Relaxed structures: Sr2CaNi7B2

In Sr2CaNi7B2, one Ni atom in 21 (6-fold site) was replaced by Cu or Pt. All runs used one cell of 36 atoms, in which the atoms and the lattice relaxed.

Sr2CaNi7B2 (C2/m), relaxed in r2SCAN:
{"group": "C2/m", "cell": {"a": 8.976, "b": 5.18, "c": 7.817, "beta": 112.52}, "sites": [["B", "4i", 0.1702, 0.5, 0.0109], ["Ca", "2a", 0, 0, 0], ["Ni", "2d", 0, 0.5, 0.5], ["Ni", "4i", 0.0562, 0.5, 0.1852], ["Ni", "8j", 0.1855, 0.2584, 0.8148], ["Sr", "4i", 0.1436, 0, 0.4309]]}

Sr2CaNi7B2 (C2/m), relaxed in PBEsol:
{"group": "C2/m", "cell": {"a": 8.902, "b": 5.137, "c": 7.757, "beta": 112.5}, "sites": [["B", "4i", 0.1697, 0.5, 0.0094], ["Ca", "2a", 0, 0, 0], ["Ni", "2d", 0, 0.5, 0.5], ["Ni", "4i", 0.0576, 0.5, 0.1878], ["Ni", "8j", 0.1849, 0.2575, 0.8123], ["Sr", "4i", 0.1435, 0, 0.4306]]}

Cu substituting for Ni (6-fold site) in Sr2CaNi7B2 (C2/m), 1 in 21, relaxed in r2SCAN:
{"group": "C2/m", "cell": {"a": 8.989, "b": 15.565, "c": 7.836, "beta": 112.54}, "sites": [["B", "4i", 0.1702, 0, 0.0096], ["B", "8j", 0.1697, 0.3331, 0.0104], ["Ca", "2b", 0, 0.5, 0], ["Ca", "4g", 0, 0.1673, 0], ["Cu", "2c", 0, 0, 0.5], ["Ni", "4h", 0, 0.3332, 0.5], ["Ni", "4i", 0.0576, 0, 0.184], ["Ni", "8j", 0.0565, 0.3337, 0.1854], ["Ni", "8j", 0.1853, 0.2527, 0.8147], ["Ni", "8j", 0.1861, 0.0812, 0.8157], ["Ni", "8j", 0.1862, 0.414, 0.8152], ["Sr", "4i", 0.1403, 0.5, 0.4287], ["Sr", "8j", 0.1442, 0.1679, 0.4287]]}

Cu substituting for Ni (6-fold site) in Sr2CaNi7B2 (C2/m), 1 in 21, relaxed in PBEsol:
{"group": "C2/m", "cell": {"a": 8.915, "b": 15.439, "c": 7.771, "beta": 112.54}, "sites": [["B", "4i", 0.1698, 0, 0.0084], ["B", "8j", 0.1692, 0.3331, 0.009], ["Ca", "2b", 0, 0.5, 0], ["Ca", "4g", 0, 0.1673, 0], ["Cu", "2c", 0, 0, 0.5], ["Ni", "4h", 0, 0.3332, 0.5], ["Ni", "4i", 0.0589, 0, 0.1866], ["Ni", "8j", 0.0579, 0.3336, 0.188], ["Ni", "8j", 0.1847, 0.2524, 0.8121], ["Ni", "8j", 0.1856, 0.0815, 0.8131], ["Ni", "8j", 0.1856, 0.4143, 0.8127], ["Sr", "4i", 0.1402, 0.5, 0.4285], ["Sr", "8j", 0.144, 0.1679, 0.4284]]}

Pt substituting for Ni (6-fold site) in Sr2CaNi7B2 (C2/m), 1 in 21, relaxed in r2SCAN:
{"group": "C2/m", "cell": {"a": 8.998, "b": 15.577, "c": 7.852, "beta": 112.48}, "sites": [["B", "4i", 0.1719, 0, 0.013], ["B", "8j", 0.1695, 0.3329, 0.0101], ["Ca", "2b", 0, 0.5, 0], ["Ca", "4g", 0, 0.1668, 0], ["Ni", "4h", 0, 0.3333, 0.5], ["Ni", "4i", 0.0547, 0, 0.1815], ["Ni", "8j", 0.0562, 0.3331, 0.1847], ["Ni", "8j", 0.1848, 0.4134, 0.8148], ["Ni", "8j", 0.1856, 0.2527, 0.8153], ["Ni", "8j", 0.1876, 0.0809, 0.8189], ["Pt", "2c", 0, 0, 0.5], ["Sr", "4i", 0.1421, 0.5, 0.4307], ["Sr", "8j", 0.1442, 0.1673, 0.4304]]}

Pt substituting for Ni (6-fold site) in Sr2CaNi7B2 (C2/m), 1 in 21, relaxed in PBEsol:
{"group": "C2/m", "cell": {"a": 8.925, "b": 15.451, "c": 7.789, "beta": 112.47}, "sites": [["B", "4i", 0.1715, 0, 0.0114], ["B", "8j", 0.1689, 0.3328, 0.0085], ["Ca", "2b", 0, 0.5, 0], ["Ca", "4g", 0, 0.1668, 0], ["Ni", "4h", 0, 0.3333, 0.5], ["Ni", "4i", 0.0562, 0, 0.1838], ["Ni", "8j", 0.0576, 0.3331, 0.1873], ["Ni", "8j", 0.1843, 0.4137, 0.8125], ["Ni", "8j", 0.185, 0.2524, 0.8127], ["Ni", "8j", 0.1872, 0.0813, 0.8163], ["Pt", "2c", 0, 0, 0.5], ["Sr", "4i", 0.1419, 0.5, 0.4303], ["Sr", "8j", 0.1441, 0.1674, 0.43]]}
